Relaxed structures from a DFT study of gaseous Ga(NHMe)3; name: tris(methylamido)gallium

They can include metastable forms and fragments. An ion may have rearranged or come apart. Learned potentials proposed many of the starting structures.

The neutral form of Ga(NHMe)3 (3 C, 1 Ga, 12 H and 3 N atoms, singlet), relaxed in ωB97X-D3(BJ):
19
pbc="F F F"
Ga -0.02 0.034 -0.007
C 0.466 -0.304 -2.855
N -0.367 -0.556 -1.694
H 1.456 0.058 -2.534
H 0.644 -1.22 -3.447
H 0.048 0.46 -3.539
H -1.259 -0.964 -1.919
C -2.321 -1.244 1.233
N -1.127 -0.43 1.362
H -2.379 -2.023 2.015
H -3.259 -0.658 1.275
H -2.312 -1.771 0.266
H -1.031 0.007 2.264
C 1.905 1.466 1.638
N 1.481 1.007 0.328
H 1.743 2.55 1.795
H 2.974 1.258 1.827
H 1.34 0.938 2.421
H 2.019 1.393 -0.43

The cation of Ga(NHMe)3 (3 C, 1 Ga, 12 H and 3 N atoms, charge +1, doublet), relaxed in ωB97X-D3(BJ):
19
pbc="F F F"
Ga 0.15 0.242 -0.229
C 0.33 -0.444 -3.016
N -0.414 -0.486 -1.754
H 1.38 -0.176 -2.825
H 0.328 -1.432 -3.502
H -0.085 0.296 -3.719
H -1.376 -0.769 -1.863
C -2.101 -1.272 1.192
N -1.161 -0.196 1.205
H -1.951 -1.901 2.092
H -3.129 -0.868 1.283
H -2.001 -1.881 0.285
H -1.225 0.376 2.048
C 1.83 1.4 1.849
N 1.497 1.191 0.442
H 1.931 2.472 2.08
H 2.768 0.893 2.127
H 1.041 0.993 2.499
H 2.188 1.562 -0.193

The anion of Ga(NHMe)3 (3 C, 1 Ga, 12 H and 3 N atoms, charge -1, doublet), relaxed in ωB97X-D3(BJ):
19
pbc="F F F"
Ga 0.404 -0.525 -0.033
C 0.176 0.504 -2.719
N -0.5 -0.298 -1.714
H 0.478 1.465 -2.269
H 1.1 0.047 -3.144
H -0.486 0.741 -3.579
H -0.77 -1.191 -2.113
C -2.118 -1.491 0.981
N -0.897 -0.8 1.356
H -1.99 -2.568 0.723
H -2.887 -1.445 1.782
H -2.55 -1.003 0.091
H -0.484 -1.248 2.166
C 1.661 1.354 1.761
N 1.427 1.056 0.359
H 2.092 2.367 1.907
H 2.336 0.641 2.289
H 0.699 1.333 2.299
H 2.307 1.06 -0.144

The neutral form of Ga(NHMe)2 (2 C, 1 Ga, 8 H and 2 N atoms, doublet), relaxed in ωB97X-D3(BJ):
13
pbc="F F F"
Ga -0.269 -1.648 -0.661
C 0.619 -0.293 1.78
N -0.226 -1.299 1.15
H 1.015 0.396 1.018
H 1.489 -0.728 2.306
H 0.055 0.316 2.511
H -0.494 -2.039 1.781
C -0.472 1.171 -1.427
N -0.022 -0.177 -1.746
H -1.369 1.473 -1.998
H -0.733 1.236 -0.36
H 0.317 1.923 -1.617
H 0.09 -0.331 -2.737

The cation of Ga(NHMe)2 (2 C, 1 Ga, 8 H and 2 N atoms, charge +1, singlet), relaxed in ωB97X-D3(BJ):
13
pbc="F F F"
Ga -0.096 -0.492 -0.195
C 0.921 -0.809 2.472
N -0.076 -1.117 1.429
H 1.657 -0.086 2.096
H 1.457 -1.722 2.771
H 0.427 -0.371 3.351
H -0.792 -1.775 1.704
C -0.808 1.392 -2.241
N -0.108 0.17 -1.804
H -1.565 1.15 -3.001
H -1.316 1.867 -1.39
H -0.09 2.114 -2.657
H 0.389 -0.321 -2.535

The anion of Ga(NHMe)2 (2 C, 1 Ga, 8 H and 2 N atoms, charge -1, singlet), relaxed in ωB97X-D3(BJ):
13
pbc="F F F"
Ga -0.493 -0.287 0.978
C 0.038 -2.765 -0.661
N 0.117 -1.333 -0.54
H -0.433 -3.176 0.251
H -0.58 -3.123 -1.518
H 1.025 -3.276 -0.757
H 0.539 -0.898 -1.352
C -0.133 2.707 0.859
N 0.023 1.426 0.221
H 0.825 3.241 1.062
H -0.775 3.427 0.299
H -0.618 2.562 1.842
H 0.467 1.496 -0.686
